Relaxed structures from a DFT study of Co on W's site at the 1/2⟨111⟩ screw dislocation in W (Im-3m)

They can include metastable forms and reference structures, such as a clean host or a free molecule. Learned potentials proposed many of the starting structures, and made any amorphous part.

The defect in the dipole's cell (CoW692, net moment 2.1 μB), relaxed in PBEsol with the first 510 atoms held:
693
Lattice="27.0911 -24.573 1.3645 27.0911 24.573 -1.3645 0 0 8.1959" pbc="T T T"
W 27.739 21.22 -1.048
W 14.846 12.286 -0.56
W 38.057 12.286 -0.622
W 18.725 10.058 -0.394
W 34.188 10.056 -0.444
W 18.725 14.513 -0.394
W 34.188 14.516 -0.444
W 18.73 5.598 -0.292
W 22.596 7.825 -0.271
W 30.321 7.82 -0.297
W 26.46 10.053 -0.285
W 22.595 12.285 -0.315
W 30.324 12.285 -0.341
W 26.46 14.517 -0.285
W 22.596 16.746 -0.27
W 30.321 16.75 -0.297
W 30.312 3.35 -0.165
W 26.457 5.587 -0.202
W 26.457 18.983 -0.201
W 30.312 21.222 -0.164
W 18.73 1.13 -0.056
W 9.648 3.382 -0.082
W 22.593 3.359 -0.137
W 44.512 5.593 -0.102
W 26.447 1.117 -0.048
W 26.448 23.455 -0.047
W 40.648 3.377 0.072
W 9.663 7.834 0.073
W 34.16 -3.37 0.227
W 14.889 -1.138 0.218
W 38.027 -1.144 0.23
W 40.638 7.83 0.151
W 47.11 -3.366 0.29
W 13.558 5.616 0.33
W 13.552 10.061 0.293
W 4.501 -1.111 0.377
W 43.255 -1.134 0.372
W 50.966 -1.122 0.412
W 36.764 5.599 0.416
W 36.767 10.057 0.356
W 36.767 14.515 0.355
W 14.84 -5.6 0.491
W 8.349 1.134 0.536
W 47.103 1.11 0.531
W 17.436 7.83 0.506
W 32.897 7.823 0.546
W 17.432 12.285 0.46
W 32.9 12.285 0.502
W 32.897 16.749 0.546
W 38.052 -10.062 0.614
W 38.046 -5.617 0.577
W 4.494 3.365 0.618
W 21.306 10.056 0.584
W 29.036 10.053 0.603
W 25.172 12.285 0.616
W 21.306 14.514 0.584
W 29.035 14.518 0.603
W 13.577 1.143 0.677
W 36.715 1.137 0.689
W 17.444 3.369 0.681
W 32.885 3.353 0.693
W 21.307 5.595 0.679
W 29.031 5.586 0.688
W 25.172 7.822 0.658
W 25.172 16.748 0.659
W 21.307 18.976 0.68
W 29.031 18.985 0.689
W 10.966 -7.831 0.756
W 41.941 -7.835 0.835
W 10.956 -3.378 0.835
W 25.167 3.355 0.781
W 43.236 3.365 0.773
W 25.166 21.217 0.783
W 21.302 1.125 0.865
W 29.02 1.113 0.852
W 8.365 5.604 0.854
W 43.219 7.826 0.924
W 7.092 -5.594 1.009
W 41.956 -3.383 0.989
W 17.446 -1.116 1.026
W 32.874 -1.131 0.963
W 45.821 -5.601 1.074
W 39.346 1.143 1.141
W 12.257 3.415 1.137
W 39.347 5.603 1.138
W 12.257 7.837 1.137
W 39.348 10.059 1.138
W 32.874 -18.973 1.198
W 49.684 -3.36 1.23
W 7.067 -1.116 1.246
W 36.739 -3.383 1.285
W 45.821 -1.131 1.311
W 16.141 10.059 1.327
W 35.477 12.286 1.317
W 16.141 14.512 1.328
W 36.754 -7.834 1.438
W 13.556 -3.378 1.437
W 3.211 1.126 1.408
W 49.675 1.114 1.422
W 16.149 5.603 1.419
W 35.477 7.826 1.351
W 35.476 16.746 1.351
W 13.547 -12.287 1.528
W 36.758 -12.287 1.467
W 13.547 -7.831 1.515
W 35.459 3.365 1.501
W 20.017 7.828 1.501
W 23.884 10.054 1.53
W 31.611 10.053 1.461
W 20.015 12.285 1.454
W 27.748 12.285 1.518
W 23.884 14.516 1.531
W 31.611 14.518 1.461
W 20.017 16.743 1.502
W 10.935 1.141 1.594
W 41.98 1.137 1.584
W 7.069 3.37 1.591
W 45.81 3.354 1.582
W 23.882 5.591 1.617
W 31.605 5.588 1.551
W 27.747 7.82 1.56
W 27.747 16.75 1.561
W 23.882 18.98 1.618
W 31.605 18.983 1.552
W 40.643 -10.062 1.658
W 40.648 -5.617 1.696
W 16.163 1.133 1.737
W 31.592 1.111 1.744
W 20.019 3.365 1.655
W 27.739 3.351 1.683
W 27.739 21.22 1.684
W 9.673 -5.6 1.781
W 23.876 1.121 1.778
W 27.728 -23.452 1.859
W 44.527 -7.831 1.871
W 35.441 -1.134 1.903
W 10.956 5.617 1.943
W 41.931 5.599 1.859
W 41.928 10.058 1.919
W 23.865 -21.221 1.955
W 44.535 -3.37 2.048
W 40.669 -1.142 2.046
W 5.793 -3.355 2.058
W 16.145 -3.365 2.138
W 9.624 -1.138 2.056
W 38.057 7.83 2.124
W 38.057 12.286 2.11
W 35.455 -5.603 2.22
W 1.929 -1.114 2.218
W 48.393 -1.127 2.232
W 38.048 3.378 2.202
W 14.85 7.834 2.201
W 14.846 12.286 2.172
W 35.463 -14.513 2.311
W 5.783 1.13 2.329
W 52.247 1.117 2.321
W 18.725 10.058 2.338
W 34.188 10.056 2.288
W 18.725 14.513 2.338
W 34.188 14.516 2.288
W 44.537 1.116 2.394
W 14.865 3.382 2.354
W 48.383 3.351 2.439
W 18.73 5.598 2.44
W 34.182 5.592 2.377
W 30.321 7.82 2.435
W 26.46 10.053 2.447
W 22.595 12.285 2.417
W 30.324 12.285 2.391
W 26.46 14.517 2.447
W 30.321 16.75 2.435
W 39.348 -12.287 2.501
W 12.256 -10.059 2.502
W 39.347 -7.838 2.502
W 12.257 -5.603 2.502
W 39.347 -3.416 2.502
W 12.258 -1.144 2.499
W 26.457 5.587 2.53
W 22.596 7.825 2.461
W 22.596 16.746 2.462
W 26.457 18.983 2.531
W 34.158 1.115 2.613
W 9.648 3.382 2.65
W 22.593 3.359 2.595
W 30.312 3.35 2.567
W 44.512 5.593 2.63
W 30.312 21.222 2.568
W 18.73 1.13 2.676
W 26.447 1.117 2.684
W 26.448 23.455 2.685
W 43.239 -5.604 2.786
W 40.648 3.377 2.804
W 9.663 7.834 2.805
W 26.437 -21.217 2.856
W 8.368 -3.366 2.867
W 40.638 7.83 2.883
W 34.16 -3.37 2.959
W 47.11 -3.366 3.022
W 14.889 -1.138 2.95
W 38.027 -1.144 2.962
W 13.552 10.061 3.025
W 34.168 -16.743 3.132
W 4.501 -1.111 3.109
W 43.255 -1.134 3.104
W 50.966 -1.122 3.144
W 13.558 5.616 3.062
W 36.764 5.599 3.148
W 36.767 10.057 3.088
W 36.767 14.515 3.087
W 14.84 -5.6 3.223
W 17.436 7.83 3.238
W 17.432 12.285 3.192
W 32.9 12.285 3.234
W 38.052 -14.512 3.345
W 38.052 -10.062 3.346
W 38.046 -5.617 3.309
W 8.349 1.134 3.268
W 47.103 1.11 3.263
W 32.897 7.823 3.278
W 21.306 10.056 3.316
W 29.036 10.053 3.335
W 25.172 12.285 3.348
W 21.306 14.514 3.316
W 29.035 14.518 3.335
W 32.897 16.749 3.278
W 13.577 1.143 3.409
W 36.715 1.138 3.421
W 4.494 3.365 3.35
W 17.444 3.369 3.413
W 32.885 3.353 3.425
W 21.307 5.595 3.411
W 29.031 5.586 3.42
W 25.172 7.822 3.39
W 25.172 16.748 3.391
W 21.307 18.976 3.412
W 29.031 18.985 3.421
W 10.966 -7.831 3.488
W 25.167 3.355 3.513
W 43.236 3.365 3.505
W 25.166 21.217 3.515
W 41.941 -7.835 3.567
W 10.956 -3.378 3.567
W 21.302 1.125 3.597
W 29.02 1.113 3.584
W 8.365 5.604 3.586
W 7.092 -5.594 3.741
W 41.956 -3.383 3.721
W 32.874 -1.131 3.695
W 43.219 7.826 3.656
W 29.011 -21.213 3.774
W 45.821 -5.601 3.806
W 17.446 -1.116 3.758
W 32.874 -18.973 3.93
W 39.346 1.143 3.873
W 12.257 3.415 3.869
W 39.347 5.603 3.87
W 12.257 7.837 3.869
W 39.348 10.059 3.87
W 36.739 -3.383 4.017
W 49.684 -3.36 3.962
W 7.067 -1.116 3.978
W 45.821 -1.131 4.042
W 35.477 12.286 4.049
W 3.211 1.126 4.14
W 35.477 7.826 4.083
W 16.141 10.059 4.059
W 16.141 14.512 4.06
W 35.476 16.746 4.083
W 36.758 -12.287 4.199
W 13.547 -7.831 4.247
W 36.754 -7.834 4.17
W 13.556 -3.378 4.169
W 49.675 1.114 4.154
W 35.459 3.365 4.233
W 16.149 5.603 4.151
W 20.017 7.828 4.233
W 31.611 10.053 4.193
W 20.015 12.285 4.186
W 31.611 14.518 4.193
W 20.017 16.743 4.234
W 13.547 -12.287 4.26
W 10.935 1.141 4.326
W 41.98 1.137 4.316
W 7.069 3.37 4.323
W 45.811 3.354 4.314
W 23.882 5.591 4.349
W 31.605 5.588 4.283
W 27.747 7.82 4.292
W 23.884 10.054 4.262
W 27.748 12.285 4.25
W 23.884 14.516 4.263
W 27.747 16.75 4.293
W 31.605 18.983 4.283
W 40.643 -10.062 4.39
W 40.648 -5.617 4.428
W 20.019 3.365 4.387
W 27.739 3.351 4.415
W 23.882 18.98 4.35
W 27.739 21.22 4.416
W 9.673 -5.6 4.513
W 16.163 1.133 4.469
W 23.876 1.121 4.51
W 31.592 1.111 4.475
W 27.728 -23.452 4.591
W 44.527 -7.831 4.603
W 35.441 -1.134 4.635
W 41.931 5.599 4.591
W 23.865 -21.221 4.687
W 10.956 5.617 4.675
W 41.928 10.058 4.651
W 5.793 -3.355 4.79
W 44.535 -3.37 4.78
W 9.624 -1.138 4.788
W 40.669 -1.142 4.778
W 38.057 12.286 4.842
W 16.145 -3.365 4.87
W 38.048 3.378 4.934
W 14.85 7.834 4.933
W 38.057 7.83 4.856
W 14.846 12.286 4.904
W 35.463 -14.513 5.043
W 35.455 -5.603 4.952
W 1.929 -1.114 4.95
W 48.393 -1.127 4.964
W 34.188 10.056 5.02
W 34.188 14.516 5.02
W 5.783 1.13 5.061
W 44.537 1.116 5.126
W 52.247 1.117 5.053
W 14.865 3.382 5.086
W 34.182 5.592 5.109
W 18.725 10.058 5.07
W 22.595 12.285 5.149
W 30.324 12.285 5.123
W 18.725 14.513 5.07
W 39.348 -12.287 5.233
W 12.256 -10.059 5.234
W 39.347 -7.838 5.234
W 12.257 -5.603 5.234
W 39.347 -3.416 5.234
W 12.258 -1.144 5.231
W 48.383 3.351 5.171
W 18.73 5.598 5.172
W 22.596 7.825 5.193
W 30.321 7.82 5.167
W 26.46 10.053 5.179
W 26.46 14.517 5.179
W 22.596 16.746 5.194
W 30.321 16.75 5.167
W 34.158 1.115 5.345
W 22.593 3.359 5.327
W 30.312 3.35 5.299
W 26.457 5.587 5.262
W 26.457 18.983 5.263
W 30.312 21.222 5.3
W 18.73 1.13 5.408
W 26.447 1.117 5.416
W 9.648 3.382 5.382
W 44.512 5.593 5.362
W 26.448 23.455 5.417
W 43.239 -5.604 5.518
W 40.648 3.377 5.536
W 9.663 7.834 5.537
W 26.437 -21.217 5.588
W 8.368 -3.366 5.599
W 40.638 7.83 5.615
W 34.16 -3.37 5.691
W 14.889 -1.138 5.682
W 38.027 -1.144 5.694
W 47.11 -3.366 5.754
W 4.501 -1.111 5.841
W 43.255 -1.134 5.836
W 13.558 5.616 5.794
W 13.552 10.061 5.757
W 36.767 10.057 5.819
W 36.767 14.515 5.819
W 34.168 -16.743 5.864
W 50.966 -1.122 5.876
W 36.764 5.599 5.88
W 17.432 12.285 5.924
W 14.84 -5.6 5.955
W 38.046 -5.617 6.041
W 8.349 1.134 6
W 47.103 1.11 5.995
W 17.436 7.83 5.97
W 32.897 7.823 6.01
W 21.306 10.056 6.048
W 32.9 12.285 5.966
W 21.306 14.514 6.048
W 32.897 16.749 6.01
W 38.052 -14.512 6.077
W 38.052 -10.062 6.078
W 13.577 1.143 6.141
W 4.494 3.365 6.082
W 17.444 3.369 6.145
W 21.307 5.595 6.143
W 25.172 7.822 6.122
W 29.036 10.053 6.067
W 25.172 12.285 6.08
W 29.035 14.518 6.067
W 25.172 16.748 6.123
W 21.307 18.976 6.144
W 10.966 -7.831 6.22
W 36.715 1.138 6.153
W 25.167 3.355 6.245
W 32.885 3.353 6.157
W 43.236 3.365 6.237
W 29.031 5.586 6.152
W 29.031 18.985 6.153
W 25.166 21.217 6.247
W 41.941 -7.835 6.299
W 10.956 -3.378 6.299
W 21.302 1.125 6.329
W 29.02 1.113 6.316
W 8.365 5.604 6.318
W 32.874 -1.131 6.427
W 43.219 7.826 6.388
W 29.011 -21.213 6.506
W 7.092 -5.594 6.473
W 45.821 -5.601 6.538
W 41.956 -3.383 6.453
W 17.446 -1.116 6.49
W 39.346 1.143 6.604
W 12.257 3.415 6.601
W 39.347 5.603 6.602
W 12.257 7.837 6.601
W 39.348 10.059 6.602
W 32.874 -18.973 6.662
W 36.739 -3.383 6.749
W 49.684 -3.36 6.693
W 7.067 -1.116 6.71
W 45.821 -1.131 6.774
W 35.477 7.826 6.815
W 16.141 10.059 6.791
W 35.477 12.286 6.781
W 16.141 14.512 6.792
W 35.476 16.746 6.815
W 36.758 -12.287 6.931
W 36.754 -7.834 6.902
W 13.556 -3.378 6.901
W 3.211 1.126 6.872
W 49.675 1.114 6.886
W 16.149 5.603 6.883
W 31.611 10.053 6.925
W 20.015 12.285 6.918
W 31.611 14.518 6.926
W 13.547 -12.287 6.992
W 13.547 -7.831 6.979
W 41.98 1.137 7.048
W 35.459 3.365 6.965
W 45.81 3.354 7.046
W 31.605 5.588 7.015
W 20.017 7.828 6.965
W 27.747 7.82 7.024
W 23.884 10.054 6.994
W 27.748 12.285 6.982
W 23.884 14.516 6.995
W 20.017 16.743 6.966
W 27.747 16.75 7.025
W 31.605 18.983 7.016
W 40.643 -10.062 7.122
W 10.935 1.141 7.058
W 7.069 3.37 7.055
W 20.019 3.365 7.119
W 27.739 3.351 7.147
W 23.882 5.591 7.081
W 23.882 18.98 7.082
W 9.673 -5.6 7.245
W 40.648 -5.617 7.16
W 16.163 1.133 7.201
W 23.876 1.121 7.242
W 31.592 1.111 7.208
W 27.728 -23.452 7.323
W 44.527 -7.831 7.335
W 41.931 5.599 7.323
W 23.865 -21.221 7.419
W 35.441 -1.134 7.367
W 10.956 5.617 7.407
W 41.928 10.058 7.383
W 5.793 -3.355 7.522
W 44.535 -3.37 7.512
W 9.624 -1.138 7.52
W 40.669 -1.142 7.51
W 16.145 -3.365 7.602
W 38.057 7.83 7.588
W 35.455 -5.603 7.684
W 1.929 -1.114 7.682
W 48.393 -1.127 7.696
W 38.048 3.378 7.666
W 14.85 7.834 7.665
W 35.463 -14.513 7.775
W 5.783 1.13 7.793
W 52.247 1.117 7.785
W 14.865 3.382 7.819
W 34.182 5.592 7.841
W 44.537 1.116 7.858
W 48.383 3.351 7.903
W 39.348 -12.287 7.966
W 12.256 -10.059 7.966
W 39.347 -7.838 7.966
W 12.257 -5.603 7.966
W 39.347 -3.416 7.966
W 12.258 -1.144 7.963
W 34.158 1.115 8.077
W 43.239 -5.604 8.25
W 26.437 -21.217 8.32
W 8.368 -3.366 8.331
W 34.168 -16.743 8.596
W 38.052 -14.512 8.809
W 29.011 -21.213 9.238
W 18.721 -3.356 0.215
W 47.091 5.591 0.723
W 29.009 -3.363 1.043
W 25.157 -1.12 0.955
W 25.147 -18.982 1.108
W 25.147 -5.599 1.107
W 21.294 -3.354 1.072
W 21.284 -16.748 1.206
W 29.007 -16.744 1.177
W 25.144 -14.507 1.192
W 21.289 -12.28 1.249
W 29.001 -12.281 1.222
Co 25.149 -10.055 1.192
W 21.291 -7.826 1.203
W 28.999 -7.832 1.177
W 32.872 -5.6 1.199
W 32.877 -14.513 1.301
W 17.42 -10.056 1.349
W 32.876 -10.059 1.302
W 17.423 -5.594 1.262
W 17.418 -14.515 1.351
W 20.013 -1.113 1.896
W 27.728 -1.124 1.861
W 27.721 -18.979 2.021
W 27.718 -5.598 2.021
W 23.866 -3.358 1.954
W 31.584 -3.367 1.984
W 23.859 -16.746 2.078
W 31.585 -16.742 2.137
W 27.717 -14.512 2.109
W 23.861 -12.275 2.117
W 27.707 -10.057 2.102
W 23.862 -7.833 2.072
W 31.582 -7.83 2.137
W 20.003 -5.592 2.086
W 19.997 -14.514 2.177
W 31.585 -12.285 2.184
W 19.999 -10.054 2.179
W 16.129 -12.286 2.321
W 35.462 -10.06 2.311
W 16.13 -7.827 2.288
W 22.585 -1.115 2.787
W 30.301 -1.128 2.774
W 22.576 -5.592 2.949
W 18.72 -3.355 2.946
W 26.436 -3.361 2.856
W 22.574 -18.984 2.951
W 30.296 -18.975 2.96
W 26.432 -16.744 2.98
W 22.571 -14.514 3.036
W 26.418 -12.263 3.008
W 22.596 -10.054 3.021
W 26.415 -7.851 2.961
W 30.292 -5.6 2.959
W 18.708 -16.749 3.094
W 30.294 -14.512 3.055
W 18.708 -12.284 3.138
W 30.293 -10.057 3.054
W 18.711 -7.825 3.093
W 34.167 -7.831 3.134
W 34.171 -12.286 3.179
W 14.839 -10.058 3.283
W 47.091 5.591 3.455
W 25.157 -1.121 3.687
W 25.147 -18.982 3.84
W 25.147 -5.595 3.838
W 21.295 -3.356 3.803
W 29.009 -3.363 3.775
W 21.285 -16.747 3.937
W 29.007 -16.744 3.909
W 25.144 -14.512 3.924
W 25.144 -10.056 3.914
W 21.287 -7.825 3.935
W 29.002 -7.829 3.908
W 32.871 -5.6 3.931
W 32.877 -14.513 4.033
W 21.284 -12.282 3.981
W 29.004 -12.284 3.954
W 32.874 -10.059 4.033
W 17.424 -5.594 3.994
W 17.418 -14.515 4.083
W 17.42 -10.056 4.082
W 20.013 -1.113 4.627
W 27.728 -1.124 4.593
W 27.714 -5.604 4.749
W 23.865 -3.356 4.686
W 31.583 -3.368 4.716
W 27.721 -18.978 4.754
W 23.857 -16.747 4.811
W 27.714 -14.507 4.838
W 23.859 -12.28 4.849
W 27.712 -10.056 4.836
W 23.861 -7.829 4.805
W 20.002 -5.59 4.819
W 31.585 -16.742 4.87
W 19.996 -14.516 4.91
W 31.586 -12.285 4.917
W 20.005 -10.054 4.907
W 31.583 -7.83 4.87
W 35.462 -10.06 5.043
W 16.13 -7.827 5.02
W 16.129 -12.286 5.054
W 22.585 -1.117 5.518
W 30.301 -1.128 5.506
W 26.437 -3.36 5.588
W 22.574 -18.983 5.683
W 30.296 -18.975 5.692
W 26.432 -16.745 5.712
W 26.428 -7.83 5.714
W 22.579 -5.598 5.684
W 30.293 -5.598 5.691
W 18.721 -3.356 5.678
W 18.709 -16.747 5.825
W 22.575 -14.507 5.772
W 30.295 -14.514 5.787
W 26.428 -12.28 5.759
W 22.576 -10.054 5.772
W 30.285 -10.057 5.79
W 18.71 -7.825 5.825
W 18.708 -12.284 5.87
W 34.169 -12.286 5.91
W 34.165 -7.831 5.865
W 14.839 -10.058 6.015
W 47.091 5.591 6.187
W 25.157 -1.121 6.419
W 21.294 -3.354 6.535
W 29.008 -3.365 6.507
W 25.147 -18.981 6.573
W 29.006 -16.743 6.641
W 29.003 -7.83 6.641
W 25.146 -5.595 6.57
W 21.285 -16.748 6.669
W 25.143 -14.512 6.656
W 21.285 -12.283 6.713
W 29.005 -12.283 6.686
W 25.144 -10.054 6.664
W 21.288 -7.823 6.667
W 17.424 -5.594 6.726
W 32.871 -5.6 6.663
W 17.418 -14.515 6.815
W 32.877 -14.513 6.765
W 17.421 -10.056 6.814
W 32.876 -10.059 6.765
W 27.728 -1.123 7.324
W 23.866 -3.357 7.419
W 31.584 -3.367 7.447
W 20.013 -1.113 7.359
W 27.721 -18.979 7.485
W 23.858 -16.746 7.543
W 27.719 -5.596 7.484
W 31.586 -16.743 7.601
W 19.997 -14.515 7.642
W 27.717 -14.513 7.573
W 23.871 -12.259 7.602
W 31.585 -12.284 7.649
W 19.999 -10.054 7.643
W 27.69 -10.056 7.588
W 23.87 -7.845 7.556
W 31.582 -7.83 7.602
W 20.002 -5.591 7.551
W 16.128 -12.286 7.785
W 35.462 -10.06 7.775
W 16.129 -7.827 7.752
W 30.301 -1.128 8.238
W 26.436 -3.361 8.321
W 22.585 -1.116 8.251
W 22.574 -18.984 8.415
W 30.296 -18.975 8.424
W 26.431 -16.744 8.445
W 26.425 -7.833 8.447
W 22.576 -5.592 8.412
W 30.292 -5.6 8.424
W 22.572 -14.513 8.5
W 30.294 -14.512 8.519
W 26.426 -12.276 8.492
W 22.583 -10.053 8.504
W 30.292 -10.057 8.518
W 18.708 -16.748 8.558
W 18.71 -12.285 8.602
W 34.17 -12.286 8.643
W 18.712 -7.825 8.557
W 34.166 -7.831 8.597
W 14.839 -10.058 8.747
